Relaxed structures: P4/mmm FePt(100) on P63/mmc BN(0001)

6 cells of FePt(100) on 11 of BN(0001), with [02-1] along [5-4-10]; the film is strained by +0.6% and −2.3% in the plane and +0.9% along its normal. The learned potential PET-MAD placed the film on the substrate, for up to three pairs of terminations. DFT then relaxed up to 6 Å on each side of the interface, with the rest of the substrate held and the rest of the film rigid, and the same atoms of each slab alone.

The interface (66 B, 30 Fe, 66 N and 30 Pt atoms), relaxed in r2SCAN+rVV10:
192
Lattice="-1.2511 6.5011 0 -8.758 -2.1671 0 0 0 44.8" pbc="T T F"
N -7.49 -1.444 6.838
B -8.741 -0.722 6.838
B -6.239 -0.722 6.838
B -3.737 -0.722 6.838
N -8.742 0.723 6.838
N -6.239 0.723 6.838
N -3.737 0.723 6.838
N -1.235 0.723 6.838
B -7.49 1.445 6.838
B -4.988 1.445 6.838
B -2.486 1.445 6.838
N -7.49 2.89 6.838
N -4.988 2.89 6.838
N -2.486 2.89 6.838
B -8.741 3.612 6.838
B -6.239 3.612 6.838
B -3.737 3.612 6.838
B -1.234 3.612 6.838
N -6.239 5.057 6.838
N -3.737 5.057 6.838
N -1.235 5.057 6.838
B -2.486 5.779 6.838
B -7.516 -1.454 10.161
N -8.768 -0.731 10.161
N -6.265 -0.731 10.161
N -3.763 -0.732 10.161
B -8.768 0.713 10.161
B -6.265 0.713 10.161
B -3.763 0.713 10.161
B -1.261 0.713 10.161
N -7.517 1.436 10.161
N -5.014 1.436 10.161
N -2.512 1.436 10.161
B -7.516 2.88 10.161
B -5.014 2.88 10.161
B -2.512 2.88 10.161
N -8.768 3.603 10.161
N -6.266 3.603 10.161
N -3.763 3.603 10.161
N -1.261 3.603 10.161
B -6.265 5.047 10.161
B -3.763 5.047 10.161
B -1.261 5.047 10.161
N -2.512 5.77 10.161
N -7.507 -1.445 13.53
B -8.758 -0.722 13.53
B -6.256 -0.722 13.53
B -3.753 -0.722 13.53
N -8.758 0.722 13.53
N -6.256 0.722 13.53
N -3.753 0.722 13.53
N -1.251 0.722 13.53
B -7.507 1.445 13.53
B -5.005 1.445 13.53
B -2.502 1.445 13.53
N -7.507 2.889 13.53
N -5.005 2.889 13.53
N -2.502 2.889 13.53
B -8.758 3.612 13.53
B -6.256 3.612 13.53
B -3.753 3.612 13.53
B -1.251 3.612 13.53
N -6.256 5.056 13.53
N -3.753 5.056 13.53
N -1.251 5.056 13.53
B -2.502 5.779 13.53
B -7.507 -1.445 16.766
N -8.758 -0.722 16.766
N -6.256 -0.722 16.766
N -3.753 -0.722 16.766
B -8.758 0.722 16.766
B -6.256 0.722 16.766
B -3.753 0.722 16.766
B -1.251 0.722 16.766
N -7.507 1.445 16.766
N -5.005 1.445 16.766
N -2.502 1.445 16.766
B -7.507 2.889 16.766
B -5.005 2.889 16.766
B -2.502 2.889 16.766
N -8.758 3.612 16.766
N -6.256 3.612 16.766
N -3.753 3.612 16.766
N -1.251 3.612 16.766
B -6.256 5.056 16.766
B -3.753 5.056 16.766
B -1.251 5.056 16.766
N -2.502 5.779 16.766
N -7.52 -1.382 20.037
B -8.773 -0.662 20.044
B -6.271 -0.656 20.025
B -3.77 -0.656 20.029
N -8.77 0.783 20.045
N -6.27 0.788 20.023
N -3.766 0.789 20.028
B -7.522 1.51 20.031
B -5.018 1.51 20.022
B -2.518 1.515 20.045
N -7.523 2.955 20.028
N -5.02 2.954 20.021
N -2.52 2.96 20.041
B -8.776 3.674 20.039
B -6.271 3.677 20.021
B -3.771 3.68 20.032
B -1.263 3.673 20.049
N -6.272 5.121 20.02
N -3.768 5.125 20.036
N -1.268 5.117 20.045
B -2.515 5.845 20.043
N -1.269 0.788 20.052
N -6.294 -0.595 23.242
N -3.789 -0.597 23.213
B -3.784 0.848 23.247
B -6.298 0.852 23.249
N -5.043 1.566 23.222
B -7.544 3.024 23.224
B -5.046 3.01 23.229
N -6.29 3.739 23.179
B -6.292 5.183 23.202
N -7.542 1.581 23.262
N -2.536 1.563 23.304
B -2.534 3.004 23.296
N -8.802 3.74 23.278
N -3.791 3.728 23.283
N -1.292 3.736 23.284
B -3.805 5.173 23.332
B -7.538 -1.319 23.35
B -8.792 0.859 23.379
B -1.287 5.171 23.361
N -8.788 -0.589 23.489
B -1.293 0.849 23.529
N -2.549 5.886 23.5
Fe -0.418 1.826 25.958
Fe -2.661 5.927 25.967
Fe -4.802 0.712 26.213
Fe -8.2 2.109 26.162
Fe -3.761 3.21 26.211
Fe -7.105 4.716 26.233
Pt -7.037 0.191 27.292
Pt -2.545 1.254 27.289
Pt -5.978 2.718 27.278
Pt -1.605 3.817 27.269
Pt -9.332 4.176 27.275
Pt -4.831 5.238 27.252
Fe -4.797 0.732 28.671
Fe -0.43 1.824 28.749
Fe -8.158 2.18 28.673
Fe -3.768 3.254 28.692
Fe -7.086 4.722 28.675
Fe -2.709 5.8 28.768
Pt -6.982 0.199 30.077
Pt -2.635 1.289 30.083
Pt -5.956 2.727 30.069
Pt -1.573 3.81 30.077
Pt -9.26 4.164 30.076
Pt -4.92 5.255 30.07
Fe -4.804 0.741 31.446
Fe -0.425 1.825 31.446
Fe -8.14 2.186 31.446
Fe -3.761 3.269 31.446
Fe -7.098 4.714 31.446
Fe -2.719 5.798 31.446
Pt -6.994 0.199 32.823
Pt -2.615 1.283 32.823
Pt -5.951 2.728 32.823
Pt -1.572 3.811 32.823
Pt -9.287 4.172 32.823
Pt -4.908 5.256 32.823
Fe -4.804 0.741 34.199
Fe -0.425 1.825 34.199
Fe -8.14 2.186 34.199
Fe -3.761 3.269 34.199
Fe -7.098 4.714 34.199
Fe -2.719 5.798 34.199
Pt -6.994 0.199 35.576
Pt -2.615 1.283 35.576
Pt -5.951 2.728 35.576
Pt -1.572 3.811 35.576
Pt -9.287 4.172 35.576
Pt -4.908 5.256 35.576
Fe -4.804 0.741 36.952
Fe -0.425 1.825 36.952
Fe -8.14 2.186 36.952
Fe -3.761 3.269 36.952
Fe -7.098 4.714 36.952
Fe -2.719 5.798 36.952
Pt -6.994 0.199 38.328
Pt -2.615 1.283 38.328
Pt -5.951 2.728 38.328
Pt -1.572 3.811 38.328
Pt -9.287 4.172 38.328
Pt -4.908 5.256 38.328

The strained slab of P4/mmm FePt(100) alone (30 Fe and 30 Pt atoms), relaxed in r2SCAN+rVV10:
60
Lattice="-1.2511 6.5011 0 -8.758 -2.1671 0 0 0 25.6" pbc="T T F"
Fe -4.897 0.831 6.827
Fe -0.518 1.915 6.827
Fe -8.233 2.276 6.827
Fe -3.854 3.36 6.827
Fe -7.191 4.804 6.827
Fe -2.812 5.888 6.827
Pt -7.086 0.29 7.938
Pt -2.707 1.373 7.938
Pt -6.044 2.818 7.938
Pt -1.665 3.902 7.938
Pt -9.38 4.263 7.938
Pt -5.001 5.346 7.938
Fe -4.897 0.832 9.339
Fe -0.518 1.915 9.339
Fe -8.233 2.277 9.339
Fe -3.854 3.36 9.339
Fe -7.191 4.805 9.339
Fe -2.812 5.888 9.339
Pt -7.086 0.29 10.735
Pt -2.707 1.374 10.735
Pt -6.044 2.818 10.735
Pt -1.665 3.902 10.735
Pt -9.38 4.263 10.735
Pt -5.001 5.347 10.735
Fe -4.897 0.832 12.112
Fe -0.518 1.916 12.112
Fe -8.233 2.277 12.112
Fe -3.854 3.36 12.112
Fe -7.191 4.805 12.112
Fe -2.812 5.889 12.112
Pt -7.086 0.29 13.488
Pt -2.707 1.374 13.488
Pt -6.044 2.819 13.488
Pt -1.665 3.902 13.488
Pt -9.38 4.263 13.488
Pt -5.001 5.347 13.488
Fe -4.897 0.832 14.865
Fe -0.518 1.916 14.865
Fe -8.233 2.277 14.865
Fe -3.854 3.36 14.865
Fe -7.191 4.805 14.865
Fe -2.812 5.889 14.865
Pt -7.086 0.29 16.241
Pt -2.707 1.374 16.241
Pt -6.044 2.819 16.241
Pt -1.665 3.902 16.241
Pt -9.38 4.263 16.241
Pt -5.001 5.347 16.241
Fe -4.897 0.832 17.617
Fe -0.518 1.916 17.617
Fe -8.233 2.277 17.617
Fe -3.854 3.36 17.617
Fe -7.191 4.805 17.617
Fe -2.812 5.889 17.617
Pt -7.086 0.29 18.994
Pt -2.707 1.374 18.994
Pt -6.044 2.819 18.994
Pt -1.665 3.902 18.994
Pt -9.38 4.263 18.994
Pt -5.001 5.347 18.994

The strained slab of P4/mmm FePt(100) alone (30 Fe and 30 Pt atoms), relaxed in r2SCAN+rVV10:
60
Lattice="-1.2511 6.5011 0 -8.758 -2.1671 0 0 0 25.6" pbc="T T F"
Pt -6.194 -0.082 6.668
Pt -1.815 1.002 6.668
Pt -5.152 2.446 6.668
Pt -0.773 3.53 6.668
Pt -8.488 3.891 6.668
Pt -4.109 4.975 6.668
Fe -8.384 -0.624 7.94
Fe -4.005 0.46 7.94
Fe -7.341 1.905 7.94
Fe -2.962 2.988 7.94
Fe -6.299 4.433 7.94
Fe -1.92 5.516 7.94
Pt -6.194 -0.082 9.382
Pt -1.815 1.001 9.382
Pt -5.151 2.446 9.382
Pt -0.772 3.53 9.382
Pt -8.488 3.891 9.382
Pt -4.109 4.974 9.382
Fe -8.384 -0.624 10.77
Fe -4.005 0.46 10.77
Fe -7.341 1.905 10.77
Fe -2.962 2.988 10.77
Fe -6.299 4.433 10.77
Fe -1.92 5.516 10.77
Pt -6.194 -0.082 12.112
Pt -1.815 1.002 12.112
Pt -5.152 2.446 12.112
Pt -0.773 3.53 12.112
Pt -8.488 3.891 12.112
Pt -4.109 4.975 12.112
Fe -8.384 -0.623 13.488
Fe -4.005 0.46 13.488
Fe -7.341 1.905 13.488
Fe -2.962 2.988 13.488
Fe -6.299 4.433 13.488
Fe -1.92 5.517 13.488
Pt -6.194 -0.082 14.865
Pt -1.815 1.002 14.865
Pt -5.152 2.446 14.865
Pt -0.773 3.53 14.865
Pt -8.488 3.891 14.865
Pt -4.109 4.975 14.865
Fe -8.384 -0.623 16.241
Fe -4.005 0.46 16.241
Fe -7.341 1.905 16.241
Fe -2.962 2.988 16.241
Fe -6.299 4.433 16.241
Fe -1.92 5.517 16.241
Pt -6.194 -0.082 17.617
Pt -1.815 1.002 17.617
Pt -5.152 2.446 17.617
Pt -0.773 3.53 17.617
Pt -8.488 3.891 17.617
Pt -4.109 4.975 17.617
Fe -8.384 -0.623 18.994
Fe -4.005 0.46 18.994
Fe -7.341 1.905 18.994
Fe -2.962 2.988 18.994
Fe -6.299 4.433 18.994
Fe -1.92 5.517 18.994
